Relaxed structures from a DFT study of H at the Σ3 (112)[1-10] symmetric tilt grain boundary in fcc Al

They can include metastable forms and reference structures, such as a clean host or a free molecule. Learned potentials proposed many of the starting structures, and made any amorphous part.

A periodic cell (128 Al and 1 H atoms), relaxed in r2SCAN with the first 16 atoms held:
129
Lattice="5.6493 6.9189 0 -5.6493 6.9189 0 0 0 26.7754" pbc="T T T"
Al -3.531 4.851 0.653
Al -0.706 4.851 0.653
Al 2.118 4.851 0.653
Al -0.706 11.77 0.653
Al -2.118 2.657 1.684
Al 0.706 2.657 1.684
Al -2.118 9.576 1.684
Al 0.706 9.576 1.684
Al -4.943 6.509 25.64
Al -2.118 6.509 25.64
Al 0.706 6.509 25.64
Al 3.531 6.509 25.64
Al -0.706 1.928 26.274
Al -3.531 8.847 26.274
Al -0.706 8.847 26.274
Al 2.118 8.847 26.274
Al -3.531 7.246 2.204
Al -0.709 7.246 2.205
Al 2.115 7.246 2.198
Al 4.939 7.247 2.203
Al -2.123 4.995 3.141
Al 0.701 4.997 3.139
Al 3.526 4.995 3.14
Al 0.703 11.913 3.138
Al -0.712 2.676 4.04
Al 2.118 2.676 4.042
Al -0.708 9.592 4.041
Al 2.115 9.592 4.04
Al -4.95 7.284 4.74
Al -2.125 7.284 4.743
Al 0.698 7.282 4.743
Al 3.522 7.285 4.74
Al -3.541 4.994 5.59
Al -0.718 4.994 5.591
Al 2.109 4.995 5.589
Al -0.715 11.911 5.59
Al -2.136 2.676 6.44
Al 0.692 2.677 6.43
Al -2.132 9.595 6.439
Al 0.691 9.595 6.442
Al -3.549 7.288 7.214
Al -0.725 7.293 7.222
Al 2.098 7.293 7.224
Al 4.924 7.288 7.216
Al -2.14 4.986 8.036
Al 0.684 4.99 8.034
Al 3.505 4.987 8.036
Al 0.684 11.901 8.037
Al -0.734 2.682 8.853
Al 2.097 2.682 8.851
Al -0.732 9.604 8.87
Al 2.095 9.605 8.872
Al -4.969 7.284 9.669
Al -2.146 7.298 9.683
Al 0.677 7.302 9.689
Al 3.501 7.297 9.684
Al -3.554 4.991 10.472
Al -0.731 4.998 10.47
Al 2.08 4.998 10.473
Al -0.741 11.913 10.472
Al 0.677 2.67 11.248
Al -2.141 2.699 11.3
Al -2.153 9.618 11.299
Al 0.678 9.625 11.304
Al -3.558 7.305 12.166
Al 4.902 7.306 12.166
Al -0.75 7.355 12.171
Al 2.093 7.356 12.172
H 0.684 3.219 12.908
Al -2.142 5.006 12.9
Al 3.478 5.002 12.902
Al 0.667 5.114 12.913
Al 0.667 11.901 12.895
Al -2.172 8.883 14.048
Al 0.669 8.887 14.05
Al 3.507 8.884 14.047
Al 0.666 1.812 14.118
Al -0.742 4.171 15.068
Al 2.07 4.171 15.07
Al -0.754 11.09 15.055
Al 2.082 11.09 15.056
Al -2.158 6.502 15.643
Al 3.489 6.504 15.642
Al -4.983 6.462 15.715
Al 0.664 6.514 15.651
Al -0.751 8.775 16.545
Al 2.082 8.775 16.544
Al -0.748 1.848 16.564
Al -3.568 8.766 16.562
Al -2.154 4.175 17.436
Al 0.666 4.174 17.444
Al -2.162 11.093 17.436
Al 0.666 11.082 17.437
Al -3.559 6.488 18.178
Al -0.741 6.493 18.166
Al 2.083 6.493 18.165
Al 4.903 6.489 18.177
Al 0.678 1.866 19.007
Al -2.144 8.789 19.003
Al 0.677 8.787 18.998
Al 3.501 8.791 19.003
Al -0.734 4.195 19.848
Al 2.092 4.194 19.849
Al -0.732 11.112 19.85
Al 2.091 11.113 19.848
Al -4.963 6.506 20.648
Al -2.135 6.504 20.649
Al 0.686 6.506 20.648
Al 3.509 6.506 20.65
Al -0.726 1.898 21.447
Al -3.55 8.816 21.448
Al -0.726 8.815 21.447
Al 2.098 8.817 21.447
Al -2.128 4.209 22.285
Al 0.697 4.21 22.284
Al -2.128 11.129 22.286
Al 0.697 11.129 22.284
Al -3.539 6.52 23.119
Al -0.713 6.521 23.12
Al 2.111 6.521 23.121
Al 4.936 6.52 23.12
Al 0.702 1.904 23.871
Al -2.126 8.821 23.872
Al 0.699 8.825 23.871
Al 3.525 8.824 23.872
Al -0.704 4.218 24.706
Al 2.118 4.217 24.706
Al -0.704 11.136 24.705
Al 2.119 11.138 24.706

A periodic cell (128 Al and 1 H atoms), relaxed in r2SCAN with the first 16 atoms held:
129
Lattice="5.6493 6.9189 0 -5.6493 6.9189 0 0 0 26.7754" pbc="T T T"
Al -3.531 4.851 0.653
Al -0.706 4.851 0.653
Al 2.118 4.851 0.653
Al -0.706 11.77 0.653
Al -2.118 2.657 1.684
Al 0.706 2.657 1.684
Al -2.118 9.576 1.684
Al 0.706 9.576 1.684
Al -4.943 6.509 25.64
Al -2.118 6.509 25.64
Al 0.706 6.509 25.64
Al 3.531 6.509 25.64
Al -0.706 1.928 26.274
Al -3.531 8.847 26.274
Al -0.706 8.847 26.274
Al 2.118 8.847 26.274
Al -3.534 7.243 2.203
Al -0.709 7.243 2.203
Al 2.114 7.243 2.202
Al 4.939 7.243 2.205
Al -2.123 4.988 3.141
Al 0.701 4.988 3.14
Al 3.524 4.989 3.14
Al 0.7 11.908 3.14
Al -0.71 2.663 4.043
Al 2.113 2.662 4.042
Al -0.71 9.582 4.042
Al 2.116 9.58 4.04
Al -4.954 7.271 4.745
Al -2.125 7.271 4.745
Al 0.698 7.269 4.745
Al 3.52 7.27 4.745
Al -3.542 4.975 5.59
Al -0.717 4.976 5.591
Al 2.106 4.974 5.594
Al -0.719 11.895 5.59
Al -2.137 2.653 6.443
Al 0.689 2.653 6.443
Al -2.135 9.574 6.442
Al 0.689 9.569 6.442
Al -3.55 7.267 7.218
Al -0.723 7.266 7.225
Al 2.098 7.264 7.238
Al 4.918 7.267 7.226
Al -2.141 4.956 8.029
Al 0.682 4.959 8.039
Al 3.504 4.958 8.04
Al 0.68 11.872 8.03
Al -0.735 2.653 8.872
Al 2.092 2.654 8.87
Al -0.733 9.573 8.872
Al 2.092 9.563 8.873
Al -4.986 7.257 9.667
Al -2.136 7.258 9.665
Al 0.675 7.264 9.707
Al 3.499 7.263 9.713
Al -3.564 4.948 10.444
Al -0.738 4.961 10.466
Al 2.084 4.962 10.473
Al -0.743 11.877 10.467
Al -2.147 2.658 11.303
Al 0.675 2.655 11.301
Al -2.154 9.573 11.302
Al 0.673 9.578 11.305
Al -3.566 7.262 12.084
Al -0.739 7.291 12.219
Al 2.081 7.292 12.233
Al 4.9 7.289 12.222
Al -2.16 4.965 12.868
Al 0.663 4.954 12.882
Al 3.49 4.956 12.885
Al 0.664 11.886 12.868
H -3.575 7.864 13.781
Al 0.601 2.034 14.044
Al -2.096 8.949 14.043
Al 0.685 8.939 14.047
Al 3.47 8.941 14.047
Al -0.764 4.235 15.071
Al 2.073 4.197 15.06
Al -0.736 11.153 15.071
Al 2.075 11.163 15.064
Al 0.67 6.548 15.623
Al 3.482 6.549 15.617
Al -4.997 6.548 15.682
Al -2.146 6.547 15.69
Al -0.759 1.902 16.542
Al -0.734 8.82 16.543
Al 2.078 8.82 16.544
Al -3.571 8.82 16.551
Al -2.162 4.215 17.444
Al 0.665 4.217 17.435
Al -2.158 11.136 17.436
Al 0.672 11.134 17.444
Al -3.565 6.53 18.18
Al -0.733 6.532 18.166
Al 2.084 6.531 18.154
Al 4.904 6.531 18.166
Al 0.675 1.906 18.997
Al -2.144 8.825 18.994
Al 0.679 8.825 18.998
Al 3.5 8.822 18.999
Al -0.731 4.225 19.848
Al 2.092 4.228 19.846
Al -0.732 11.145 19.846
Al 2.093 11.144 19.853
Al -4.967 6.534 20.646
Al -2.136 6.533 20.646
Al 0.689 6.533 20.644
Al 3.508 6.535 20.644
Al -0.725 1.922 21.444
Al -3.551 8.838 21.442
Al -0.726 8.84 21.444
Al 2.099 8.839 21.446
Al -2.127 4.229 22.284
Al 0.697 4.229 22.282
Al -2.129 11.147 22.281
Al 0.695 11.149 22.283
Al -3.538 6.536 23.118
Al -0.712 6.536 23.119
Al 2.111 6.536 23.118
Al 4.934 6.536 23.119
Al 0.701 1.916 23.869
Al -2.123 8.835 23.87
Al 0.702 8.836 23.87
Al 3.525 8.836 23.87
Al -0.706 4.225 24.704
Al 2.119 4.226 24.703
Al -0.705 11.144 24.704
Al 2.119 11.144 24.704

A periodic cell (128 Al and 1 H atoms), relaxed in r2SCAN with the first 16 atoms held:
129
Lattice="5.6493 6.9189 0 -5.6493 6.9189 0 0 0 26.7754" pbc="T T T"
Al -3.531 4.851 0.653
Al -0.706 4.851 0.653
Al 2.118 4.851 0.653
Al -0.706 11.77 0.653
Al -2.118 2.657 1.684
Al 0.706 2.657 1.684
Al -2.118 9.576 1.684
Al 0.706 9.576 1.684
Al -4.943 6.509 25.64
Al -2.118 6.509 25.64
Al 0.706 6.509 25.64
Al 3.531 6.509 25.64
Al -0.706 1.928 26.274
Al -3.531 8.847 26.274
Al -0.706 8.847 26.274
Al 2.118 8.847 26.274
Al -3.532 7.243 2.212
Al -0.708 7.243 2.207
Al 2.115 7.242 2.207
Al 4.94 7.241 2.209
Al -2.121 4.986 3.143
Al 0.703 4.986 3.142
Al 3.526 4.985 3.143
Al 0.703 11.905 3.142
Al -0.711 2.658 4.043
Al 2.117 2.658 4.043
Al -0.709 9.579 4.043
Al 2.115 9.577 4.045
Al -4.952 7.267 4.749
Al 3.521 7.266 4.75
Al -2.125 7.268 4.751
Al 0.698 7.267 4.75
Al -3.542 4.97 5.595
Al -0.718 4.974 5.595
Al 2.107 4.973 5.595
Al -0.718 11.887 5.593
Al -2.138 2.649 6.442
Al 0.689 2.651 6.44
Al -2.134 9.569 6.442
Al 0.689 9.566 6.447
Al -3.554 7.262 7.227
Al -0.726 7.263 7.234
Al 2.099 7.263 7.234
Al 4.923 7.261 7.225
Al -2.145 4.953 8.037
Al 0.682 4.96 8.046
Al 3.506 4.956 8.037
Al 0.681 11.868 8.039
Al -0.734 2.65 8.863
Al 2.091 2.65 8.864
Al -0.733 9.562 8.882
Al 2.092 9.561 8.88
Al -4.974 7.246 9.693
Al -2.165 7.258 9.69
Al 0.675 7.256 9.717
Al 3.513 7.258 9.693
Al -3.567 4.948 10.47
Al -0.739 4.96 10.469
Al 2.084 4.96 10.472
Al -0.74 11.869 10.469
Al 0.672 2.611 11.267
Al -2.135 2.656 11.297
Al 0.673 9.55 11.321
Al -2.167 9.579 11.294
Al -3.58 7.272 12.222
Al -0.8 7.3 12.177
Al 2.128 7.296 12.19
Al 4.913 7.276 12.227
Al 0.664 4.819 12.854
Al -2.157 4.946 12.878
Al 3.484 4.944 12.877
Al 0.663 11.859 12.88
H 0.646 6.641 13.182
Al 0.666 2.015 14.029
Al -2.154 8.934 14.033
Al 3.489 8.934 14.036
Al 0.669 8.967 14.061
Al -0.746 4.229 15.072
Al 2.074 4.228 15.072
Al -0.754 11.149 15.074
Al 2.081 11.15 15.074
Al -4.982 6.555 15.618
Al -2.147 6.558 15.624
Al 3.483 6.559 15.617
Al 0.668 6.547 15.726
Al -0.744 1.897 16.529
Al -3.568 8.814 16.529
Al -0.749 8.822 16.542
Al 2.083 8.824 16.542
Al -2.155 4.219 17.442
Al 0.668 4.208 17.447
Al -2.159 11.138 17.44
Al 0.668 11.139 17.439
Al 4.91 6.531 18.15
Al -3.564 6.533 18.154
Al -0.744 6.533 18.177
Al 2.092 6.533 18.174
Al 0.678 1.902 18.992
Al -2.148 8.827 18.995
Al 0.678 8.829 18.996
Al 3.504 8.826 18.993
Al -0.732 11.146 19.848
Al 2.093 11.147 19.848
Al -0.731 4.226 19.85
Al 2.093 4.225 19.851
Al -4.961 6.532 20.64
Al -2.139 6.534 20.646
Al 0.688 6.534 20.646
Al 3.516 6.533 20.646
Al -0.723 1.92 21.443
Al -3.55 8.839 21.443
Al -0.725 8.84 21.442
Al 2.101 8.841 21.443
Al -2.127 4.229 22.283
Al 0.698 4.228 22.282
Al -2.128 11.147 22.282
Al 0.696 11.15 22.281
Al -3.538 6.536 23.117
Al -0.712 6.536 23.118
Al 2.112 6.537 23.119
Al 4.937 6.537 23.118
Al 0.701 1.916 23.869
Al -2.124 8.836 23.869
Al 0.7 8.836 23.869
Al 3.525 8.836 23.868
Al -0.703 4.225 24.703
Al 2.12 4.224 24.704
Al -0.706 11.145 24.704
Al 2.119 11.144 24.704

A periodic cell (128 Al and 1 H atoms), relaxed in r2SCAN with the first 16 atoms held:
129
Lattice="5.6493 6.9189 0 -5.6493 6.9189 0 0 0 26.7754" pbc="T T T"
Al -3.531 4.851 0.653
Al -0.706 4.851 0.653
Al 2.118 4.851 0.653
Al -0.706 11.77 0.653
Al -2.118 2.657 1.684
Al 0.706 2.657 1.684
Al -2.118 9.576 1.684
Al 0.706 9.576 1.684
Al -4.943 6.509 25.64
Al -2.118 6.509 25.64
Al 0.706 6.509 25.64
Al 3.531 6.509 25.64
Al -0.706 1.928 26.274
Al -3.531 8.847 26.274
Al -0.706 8.847 26.274
Al 2.118 8.847 26.274
Al -3.535 7.237 2.21
Al -0.71 7.239 2.207
Al 2.117 7.24 2.204
Al 4.941 7.239 2.208
Al -2.123 4.982 3.143
Al 0.703 4.981 3.143
Al 3.526 4.982 3.142
Al 0.702 11.899 3.143
Al 2.115 2.65 4.044
Al -0.709 2.651 4.043
Al -0.71 9.568 4.044
Al 2.115 9.569 4.043
Al 0.698 7.257 4.75
Al 3.523 7.258 4.749
Al -4.949 7.257 4.751
Al -2.127 7.257 4.752
Al -3.542 4.959 5.593
Al -0.718 4.959 5.591
Al 2.107 4.96 5.592
Al -0.717 11.878 5.592
Al -2.137 2.634 6.444
Al 0.688 2.636 6.444
Al -2.135 9.554 6.444
Al 0.688 9.553 6.444
Al -3.552 7.246 7.235
Al -0.726 7.247 7.234
Al 2.097 7.247 7.236
Al 4.921 7.247 7.234
Al -2.146 4.937 8.033
Al 0.678 4.937 8.032
Al 3.506 4.936 8.033
Al 0.682 11.856 8.035
Al -0.734 2.627 8.871
Al 2.091 2.624 8.869
Al -0.733 9.546 8.872
Al 2.092 9.548 8.873
Al -4.976 7.231 9.708
Al -2.149 7.233 9.708
Al 0.675 7.236 9.71
Al 3.499 7.236 9.707
Al 2.083 4.925 10.445
Al -3.566 4.933 10.462
Al -0.745 4.932 10.456
Al -0.741 11.85 10.456
Al 0.671 2.607 11.294
Al -2.151 9.527 11.298
Al 0.672 9.545 11.302
Al 3.496 9.544 11.299
Al -3.571 7.252 12.234
Al -0.738 7.256 12.244
Al 2.08 7.264 12.222
Al 4.894 7.255 12.241
Al 0.656 4.885 12.834
Al 3.492 4.888 12.836
Al -2.163 4.915 12.868
Al 0.662 11.835 12.866
Al 0.662 1.995 14.038
Al -2.159 8.916 14.041
Al 0.658 8.947 14.043
Al 3.493 8.949 14.039
H 2.065 6.104 14.818
Al 2.071 4.202 15.049
Al -0.735 4.254 15.06
Al -0.768 11.173 15.062
Al 2.072 11.161 15.07
Al -4.977 6.568 15.642
Al -2.171 6.567 15.639
Al 0.601 6.603 15.726
Al 3.549 6.604 15.714
Al -0.725 1.94 16.546
Al -3.572 8.831 16.545
Al 2.078 8.848 16.55
Al -0.767 8.861 16.549
Al -2.154 4.24 17.435
Al 0.678 4.255 17.43
Al -2.167 11.173 17.43
Al 0.66 11.159 17.438
Al -3.566 6.552 18.168
Al -0.761 6.561 18.191
Al 2.085 6.567 18.17
Al 4.927 6.56 18.189
Al 0.681 1.937 19.001
Al -2.155 8.854 19.002
Al 0.673 8.852 19
Al 3.507 8.855 19.001
Al -0.729 4.245 19.849
Al 2.092 4.253 19.843
Al -0.734 11.164 19.852
Al 2.091 11.165 19.85
Al -4.96 6.551 20.652
Al -2.143 6.552 20.654
Al 0.684 6.552 20.652
Al 3.512 6.551 20.652
Al -0.725 1.935 21.448
Al -3.552 8.858 21.448
Al -0.729 8.856 21.447
Al 2.097 8.855 21.445
Al -2.13 4.241 22.282
Al 0.695 4.242 22.283
Al -2.13 11.16 22.283
Al 0.694 11.158 22.283
Al -3.54 6.545 23.124
Al -0.716 6.548 23.119
Al 2.107 6.544 23.121
Al 4.934 6.545 23.12
Al 0.697 1.923 23.871
Al -2.126 8.842 23.872
Al 0.699 8.843 23.871
Al 3.524 8.844 23.871
Al -0.707 4.231 24.704
Al 2.118 4.227 24.704
Al -0.706 11.147 24.703
Al 2.119 11.149 24.706

A periodic cell (128 Al and 1 H atoms), relaxed in r2SCAN with the first 16 atoms held:
129
Lattice="5.6493 6.9189 0 -5.6493 6.9189 0 0 0 26.7754" pbc="T T T"
Al -3.531 4.851 0.653
Al -0.706 4.851 0.653
Al 2.118 4.851 0.653
Al -0.706 11.77 0.653
Al -2.118 2.657 1.684
Al 0.706 2.657 1.684
Al -2.118 9.576 1.684
Al 0.706 9.576 1.684
Al -4.943 6.509 25.64
Al -2.118 6.509 25.64
Al 0.706 6.509 25.64
Al 3.531 6.509 25.64
Al -0.706 1.928 26.274
Al -3.531 8.847 26.274
Al -0.706 8.847 26.274
Al 2.118 8.847 26.274
Al -3.533 7.253 2.197
Al -0.708 7.251 2.196
Al 2.115 7.252 2.195
Al 4.94 7.254 2.195
Al -2.121 5.011 3.138
Al 0.702 5.01 3.137
Al 3.527 5.012 3.136
Al 0.703 11.93 3.137
Al -0.71 2.702 4.043
Al 2.116 2.702 4.042
Al -0.709 9.622 4.042
Al 2.116 9.621 4.042
Al -4.952 7.317 4.735
Al -2.125 7.316 4.734
Al 0.698 7.315 4.736
Al 3.522 7.315 4.737
Al -3.542 5.034 5.586
Al -0.716 5.034 5.589
Al 2.107 5.032 5.589
Al -0.718 11.953 5.589
Al -2.132 2.725 6.445
Al 0.691 2.725 6.445
Al -2.131 9.644 6.445
Al 0.693 9.643 6.444
Al -3.548 7.344 7.21
Al -0.724 7.344 7.213
Al 2.102 7.343 7.215
Al 4.927 7.343 7.216
Al -2.14 5.044 8.032
Al 0.687 5.044 8.04
Al 3.512 5.044 8.04
Al 0.687 11.963 8.034
Al -0.728 2.749 8.876
Al 2.099 2.753 8.879
Al -0.728 9.67 8.879
Al 2.097 9.666 8.877
Al -4.963 7.368 9.662
Al -2.15 7.369 9.663
Al 0.679 7.367 9.669
Al 3.506 7.366 9.669
Al -3.559 5.062 10.466
Al -0.746 5.064 10.467
Al 2.091 5.073 10.478
Al -0.72 11.982 10.466
Al -2.15 2.773 11.329
Al 0.672 2.785 11.327
Al -2.138 9.706 11.328
Al 0.682 9.693 11.327
Al -3.563 7.409 12.126
Al -0.758 7.418 12.114
Al 2.085 7.381 12.138
Al 4.931 7.417 12.116
Al -2.176 5.111 12.908
Al 0.596 5.164 12.908
Al 3.564 5.163 12.909
Al 0.688 12.033 12.908
H 2.072 4.202 13.308
Al 0.662 1.856 14.096
Al -2.151 8.775 14.094
Al 0.667 8.802 14.067
Al 3.491 8.809 14.065
Al -0.745 4.101 15.009
Al -0.753 11.021 15.008
Al 2.076 11.031 15.015
Al 2.073 4.092 15.087
Al 3.48 6.428 15.644
Al -4.993 6.427 15.671
Al -2.156 6.428 15.675
Al 0.666 6.426 15.651
Al -0.741 8.712 16.549
Al 2.078 8.712 16.539
Al -0.754 1.792 16.552
Al -3.572 8.704 16.567
Al -2.157 4.121 17.412
Al 0.656 4.112 17.436
Al -2.15 11.032 17.434
Al 0.664 11.039 17.412
Al -3.567 6.433 18.168
Al -0.738 6.439 18.165
Al 2.082 6.437 18.158
Al 4.905 6.439 18.165
Al 0.674 1.819 19.004
Al -2.146 8.739 19.004
Al 0.678 8.745 18.994
Al 3.498 8.744 18.994
Al -0.736 4.152 19.839
Al 2.092 4.152 19.843
Al -0.729 11.071 19.838
Al 2.092 11.069 19.832
Al -4.962 6.465 20.643
Al -2.137 6.466 20.642
Al 0.687 6.466 20.642
Al 3.511 6.468 20.642
Al -0.726 1.865 21.443
Al -3.548 8.781 21.444
Al -0.724 8.783 21.444
Al 2.098 8.783 21.441
Al -2.128 4.183 22.28
Al 0.696 4.183 22.278
Al -2.125 11.102 22.279
Al 0.699 11.101 22.279
Al -3.537 6.499 23.118
Al -0.713 6.502 23.114
Al 2.111 6.501 23.116
Al 4.937 6.5 23.114
Al 0.7 1.886 23.868
Al -2.123 8.806 23.87
Al 0.701 8.806 23.87
Al 3.525 8.807 23.869
Al -0.706 4.209 24.703
Al 2.121 4.21 24.704
Al -0.705 11.128 24.704
Al 2.118 11.13 24.705

A periodic cell (127 Al and 1 H atoms), relaxed in r2SCAN with the first 16 atoms held:
128
Lattice="5.6493 6.9189 0 -5.6493 6.9189 0 0 0 26.7754" pbc="T T T"
Al -3.531 4.851 0.653
Al -0.706 4.851 0.653
Al 2.118 4.851 0.653
Al -0.706 11.77 0.653
Al -2.118 2.657 1.684
Al 0.706 2.657 1.684
Al -2.118 9.576 1.684
Al 0.706 9.576 1.684
Al -4.943 6.509 25.64
Al -2.118 6.509 25.64
Al 0.706 6.509 25.64
Al 3.531 6.509 25.64
Al -0.706 1.928 26.274
Al -3.531 8.847 26.274
Al -0.706 8.847 26.274
Al 2.118 8.847 26.274
Al -3.531 7.246 2.228
Al -0.708 7.242 2.223
Al 2.118 7.242 2.223
Al 4.94 7.243 2.224
Al -2.121 4.986 3.155
Al 0.703 4.986 3.155
Al 3.528 4.984 3.155
Al 0.703 11.904 3.154
Al -0.706 2.658 4.056
Al 2.116 2.658 4.056
Al -0.708 9.577 4.054
Al 2.116 9.579 4.056
Al -4.951 7.265 4.774
Al -2.127 7.266 4.773
Al 0.7 7.266 4.77
Al 3.525 7.265 4.77
Al -3.545 4.973 5.616
Al -0.719 4.973 5.615
Al 2.108 4.972 5.616
Al -0.718 11.889 5.617
Al -2.135 2.65 6.466
Al 0.691 2.651 6.467
Al -2.135 9.569 6.466
Al 0.689 9.572 6.464
Al -3.549 7.262 7.262
Al -0.726 7.265 7.261
Al 2.098 7.263 7.26
Al 4.923 7.261 7.264
Al -2.148 4.958 8.067
Al 0.685 4.957 8.066
Al 3.51 4.954 8.073
Al 0.68 11.875 8.074
Al -0.733 2.648 8.899
Al 2.094 2.653 8.901
Al -0.731 9.574 8.906
Al 2.089 9.572 8.902
Al -4.971 7.259 9.739
Al -2.147 7.266 9.736
Al 0.676 7.264 9.736
Al 3.498 7.26 9.738
Al -3.566 4.962 10.51
Al -0.741 4.959 10.48
Al 2.087 4.961 10.509
Al -0.74 11.885 10.529
Al -2.152 2.647 11.326
Al 0.674 2.646 11.328
Al -2.157 9.574 11.335
Al 0.677 9.575 11.335
Al -3.559 7.279 12.271
Al -0.744 7.29 12.251
Al 2.075 7.279 12.267
Al 4.904 7.269 12.251
Al -2.149 4.944 12.892
Al 0.654 4.938 12.892
Al 3.503 4.931 12.976
Al 0.638 11.851 12.982
H -0.757 11.287 13.861
Al 0.66 2.014 14.047
Al 3.495 8.926 14.049
Al -2.15 8.977 14.053
Al 0.662 8.967 14.051
Al -0.75 4.215 15.072
Al 2.059 4.211 15.086
Al 2.09 11.13 15.085
Al -5.004 6.501 15.594
Al 3.5 6.503 15.605
Al -2.149 6.558 15.581
Al 0.647 6.559 15.587
Al -0.747 1.878 16.521
Al -3.582 8.79 16.514
Al 2.084 8.792 16.516
Al -0.746 8.888 16.458
Al -2.152 4.211 17.432
Al 0.659 4.211 17.434
Al -2.127 11.129 17.377
Al 0.633 11.128 17.377
Al -3.571 6.516 18.134
Al 2.082 6.517 18.133
Al 4.906 6.513 18.128
Al -0.746 6.551 18.116
Al 0.678 1.894 18.978
Al -2.151 8.819 18.966
Al 0.676 8.822 18.968
Al 3.497 8.817 18.984
Al -0.733 4.225 19.839
Al 2.101 4.221 19.816
Al -0.733 11.136 19.828
Al 2.081 11.14 19.817
Al -4.965 6.526 20.624
Al -2.14 6.525 20.622
Al 0.686 6.527 20.621
Al 3.511 6.526 20.624
Al -0.726 1.914 21.425
Al -3.547 8.836 21.423
Al -0.724 8.832 21.425
Al 2.096 8.835 21.421
Al -2.133 4.223 22.265
Al 0.7 4.223 22.265
Al -2.127 11.142 22.264
Al 0.696 11.144 22.263
Al -3.538 6.533 23.1
Al -0.716 6.532 23.106
Al 2.112 6.534 23.103
Al 4.935 6.534 23.104
Al 0.703 1.915 23.862
Al -2.125 8.831 23.86
Al 0.699 8.832 23.858
Al 3.525 8.834 23.86
Al -0.706 4.225 24.694
Al 2.12 4.224 24.697
Al -0.707 11.142 24.699
Al 2.118 11.145 24.697

A periodic cell (128 Al and 1 H atoms), relaxed in r2SCAN with the first 16 atoms held:
129
Lattice="5.6493 6.9189 0 -5.6493 6.9189 0 0 0 26.7754" pbc="T T T"
Al -3.531 4.851 0.653
Al -0.706 4.851 0.653
Al 2.118 4.851 0.653
Al -0.706 11.77 0.653
Al -2.118 2.657 1.684
Al 0.706 2.657 1.684
Al -2.118 9.576 1.684
Al 0.706 9.576 1.684
Al -4.943 6.509 25.64
Al -2.118 6.509 25.64
Al 0.706 6.509 25.64
Al 3.531 6.509 25.64
Al -0.706 1.928 26.274
Al -3.531 8.847 26.274
Al -0.706 8.847 26.274
Al 2.118 8.847 26.274
Al -3.535 7.245 2.201
Al -0.708 7.244 2.201
Al 2.115 7.245 2.2
Al 4.941 7.245 2.2
Al -2.122 4.993 3.139
Al 0.703 4.996 3.14
Al 3.527 4.995 3.138
Al 0.703 11.915 3.14
Al -0.709 2.674 4.041
Al 2.116 2.674 4.042
Al -0.708 9.591 4.042
Al 2.116 9.591 4.042
Al -4.951 7.284 4.744
Al -2.125 7.283 4.74
Al 0.698 7.282 4.741
Al 3.523 7.282 4.74
Al -3.541 4.993 5.589
Al -0.717 4.992 5.589
Al 2.106 4.993 5.588
Al -0.718 11.911 5.59
Al -2.134 2.674 6.442
Al 0.69 2.675 6.442
Al -2.136 9.593 6.442
Al 0.691 9.591 6.441
Al -3.548 7.288 7.222
Al -0.724 7.287 7.22
Al 2.096 7.287 7.22
Al 4.922 7.289 7.222
Al -2.14 4.983 8.034
Al 0.684 4.98 8.04
Al 3.505 4.982 8.034
Al 0.683 11.898 8.032
Al -0.73 2.677 8.875
Al 2.093 2.677 8.875
Al -0.733 9.594 8.869
Al 2.095 9.593 8.868
Al -4.971 7.288 9.675
Al -2.144 7.29 9.682
Al 0.677 7.284 9.693
Al 3.496 7.289 9.684
Al -3.563 4.984 10.459
Al -0.74 4.984 10.469
Al 2.086 4.982 10.47
Al -0.737 11.904 10.457
Al -2.157 2.693 11.303
Al 0.676 2.676 11.324
Al -2.139 9.614 11.304
Al 0.674 9.6 11.297
Al -3.541 7.315 12.137
Al 4.884 7.314 12.138
Al -0.735 7.314 12.19
Al 2.077 7.313 12.189
Al -2.167 5 12.889
Al 0.666 4.989 12.888
Al 3.498 5.003 12.892
Al 0.665 11.867 12.868
H -4.986 7.017 14
Al -2.163 8.887 14.041
Al 0.667 8.896 14.04
Al 3.498 8.89 14.039
Al 0.667 1.973 14.052
Al -0.749 4.195 15.055
Al 2.078 4.197 15.056
Al -0.75 11.103 15.057
Al 2.079 11.103 15.057
Al 0.667 6.526 15.634
Al -4.981 6.5 15.729
Al -2.154 6.516 15.655
Al 3.487 6.516 15.656
Al -0.745 1.873 16.549
Al -3.569 8.793 16.548
Al -0.745 8.788 16.537
Al 2.082 8.785 16.536
Al -2.157 4.19 17.433
Al 0.668 4.191 17.428
Al -2.155 11.108 17.433
Al 0.669 11.1 17.44
Al -3.558 6.501 18.185
Al -0.739 6.504 18.158
Al 2.083 6.505 18.161
Al 4.905 6.501 18.185
Al 0.679 1.884 19.001
Al -2.144 8.802 18.997
Al 0.679 8.796 18.995
Al 3.504 8.8 18.997
Al -0.73 4.204 19.844
Al 2.092 4.204 19.842
Al -0.73 11.121 19.848
Al 2.094 11.119 19.851
Al -2.134 6.511 20.646
Al 0.688 6.511 20.642
Al 3.512 6.513 20.647
Al -4.961 6.511 20.658
Al -0.725 1.902 21.444
Al -3.547 8.823 21.445
Al -0.722 8.821 21.443
Al 2.101 8.821 21.444
Al -2.125 4.213 22.28
Al 0.697 4.214 22.28
Al -2.126 11.134 22.281
Al 0.699 11.131 22.283
Al -3.535 6.525 23.119
Al -0.711 6.524 23.119
Al 2.113 6.524 23.119
Al 4.936 6.525 23.119
Al 0.701 1.908 23.87
Al -2.123 8.828 23.869
Al 0.702 8.824 23.87
Al 3.526 8.827 23.868
Al -0.705 4.221 24.703
Al 2.12 4.221 24.703
Al -0.706 11.139 24.702
Al 2.123 11.139 24.704
